Relaxed crystal structures

KCu2(SO4)2(OH)2 (C2/m), relaxed in r2SCAN:
{"group": "C2/m", "cell": {"a": 9.189, "b": 6.198, "c": 7.856, "beta": 119.86}, "sites": [["K", "2a", 0, 0, 0], ["Cu", "4f", 0.25, 0.25, 0.5], ["H", "4i", 0.2057, 0, 0.6951], ["S", "4i", 0.425, 0, 0.2126], ["O", "4i", 0.1683, 0, 0.5552], ["O", "4i", 0.3182, 0, 0.0009], ["O", "4i", 0.3271, 0, 0.3138], ["O", "8j", 0.0343, 0.3013, 0.2696]]}

KCuMnS2 (P42/mmc), relaxed in r2SCAN:
{"group": "P4_2/mmc", "cell": {"a": 3.92, "c": 13.256}, "sites": [["K", "2c", 0, 0.5, 0], ["Mn", "2e", 0, 0, 0.25], ["Cu", "2f", 0.5, 0.5, 0.25], ["S", "4i", 0, 0.5, 0.3538]]}

K2Cu3FeS4 (P42/nnm), relaxed in r2SCAN:
{"group": "P4_2/nnm", "origin": 1, "cell": {"a": 5.436, "c": 13.133}, "sites": [["K", "4f", 0.75, 0.75, 0.75], ["Fe", "2a", 0, 0, 0], ["Cu", "2b", 0, 0, 0.5], ["Cu", "4c", 0, 0.5, 0], ["S", "8m", 0.2439, 0.2439, 0.1027]]}

KBaCuMn2S4 (Cmme), relaxed in r2SCAN:
{"group": "Cmme", "cell": {"a": 7.818, "b": 7.867, "c": 13.075}, "sites": [["K", "4c", 0, 0, 0], ["Ba", "4f", 0.25, 0.25, 0.5], ["Cu", "4g", 0, 0.25, 0.2498], ["Mn", "8l", 0.25, 0, 0.249], ["S", "8n", 0.2449, 0.25, 0.1495], ["S", "8m", 0, 0.4933, 0.3641]]}

KCu2F5 (C2/c), relaxed in r2SCAN:
{"group": "C2/c", "cell": {"a": 9.744, "b": 10.434, "c": 7.055, "beta": 141.43}, "sites": [["K", "4e", 0, 0.6023, 0.25], ["Cu", "4a", 0, 0, 0], ["Cu", "4d", 0.25, 0.25, 0.5], ["F", "4e", 0, 0.9293, 0.25], ["F", "8f", 0.3064, 0.1136, 0.399], ["F", "8f", 0.808, 0.1374, 0.86]]}

K2CuMnFeS4 (P4222), relaxed in r2SCAN:
{"group": "P4_222", "cell": {"a": 5.447, "c": 13.112}, "sites": [["K", "4o", 0.2499, 0.2499, 0.75], ["Fe", "2a", 0, 0, 0], ["Mn", "2b", 0.5, 0.5, 0], ["Cu", "2c", 0, 0.5, 0], ["S", "8p", 0.2413, 0.2453, 0.1013]]}

KCu2F6 (Ima2), relaxed in r2SCAN:
{"group": "Ima2", "cell": {"a": 7.301, "b": 9.742, "c": 7.302}, "sites": [["K", "4b", 0.25, 0.1254, 0], ["Cu", "4a", 0, 0, 0.4081], ["Cu", "4b", 0.25, 0.7482, 0.1567], ["F", "4b", 0.25, 0.0813, 0.3975], ["F", "4b", 0.25, 0.6714, 0.4072], ["F", "8c", 0.058, 0.6266, 0.0948], ["F", "8c", 0.0624, 0.6227, 0.7144]]}

KCuMnF6 (C2/c), relaxed in PBEsol:
{"group": "C2/c", "cell": {"a": 10.426, "b": 10.767, "c": 6.745, "beta": 133.51}, "sites": [["K", "4e", 0, 0.6767, 0.25], ["Cu", "4a", 0, 0, 0], ["Mn", "4d", 0.25, 0.25, 0.5], ["F", "4e", 0, 0.9186, 0.25], ["F", "4e", 0, 0.2945, 0.25], ["F", "8f", 0.1968, 0.1076, 0.2939], ["F", "8f", 0.7704, 0.1635, 0.7908]]}

KCuMnF6 (Pccm), relaxed in r2SCAN:
{"group": "Pccm", "cell": {"a": 5.591, "b": 5.671, "c": 7.807}, "sites": [["K", "2e", 0, 0, 0.25], ["Cu", "2d", 0.5, 0, 0], ["Mn", "2c", 0, 0.5, 0], ["F", "2f", 0.5, 0, 0.25], ["F", "2g", 0, 0.5, 0.25], ["F", "4q", 0.2245, 0.2686, 0], ["F", "4q", 0.2433, 0.7698, 0]]}

KCuPdF6 (Pmmm), relaxed in r2SCAN:
{"group": "Pmmm", "cell": {"a": 4.039, "b": 5.534, "c": 5.75}, "sites": [["K", "1a", 0, 0, 0], ["Cu", "1f", 0.5, 0.5, 0], ["Pd", "1d", 0.5, 0, 0.5], ["F", "1c", 0, 0, 0.5], ["F", "1e", 0, 0.5, 0], ["F", "4v", 0.5, 0.247, 0.2312]]}

KCuMnF6 (C2/c), relaxed in r2SCAN:
{"group": "C2/c", "cell": {"a": 10.282, "b": 10.762, "c": 6.714, "beta": 132.86}, "sites": [["K", "4e", 0, 0.6704, 0.25], ["Cu", "4a", 0, 0, 0], ["Mn", "4d", 0.25, 0.25, 0.5], ["F", "4e", 0, 0.9188, 0.25], ["F", "4e", 0, 0.3041, 0.25], ["F", "8f", 0.1933, 0.101, 0.2815], ["F", "8f", 0.7791, 0.166, 0.7985]]}

KCuMnF6 (I-4m2), relaxed in r2SCAN:
{"group": "I-4m2", "cell": {"a": 5.503, "c": 8.195}, "sites": [["K", "2c", 0, 0.5, 0.25], ["Cu", "2a", 0, 0, 0], ["Mn", "2b", 0, 0, 0.5], ["F", "4e", 0, 0, 0.2772], ["F", "8g", 0.2472, 0.2472, 0]]}
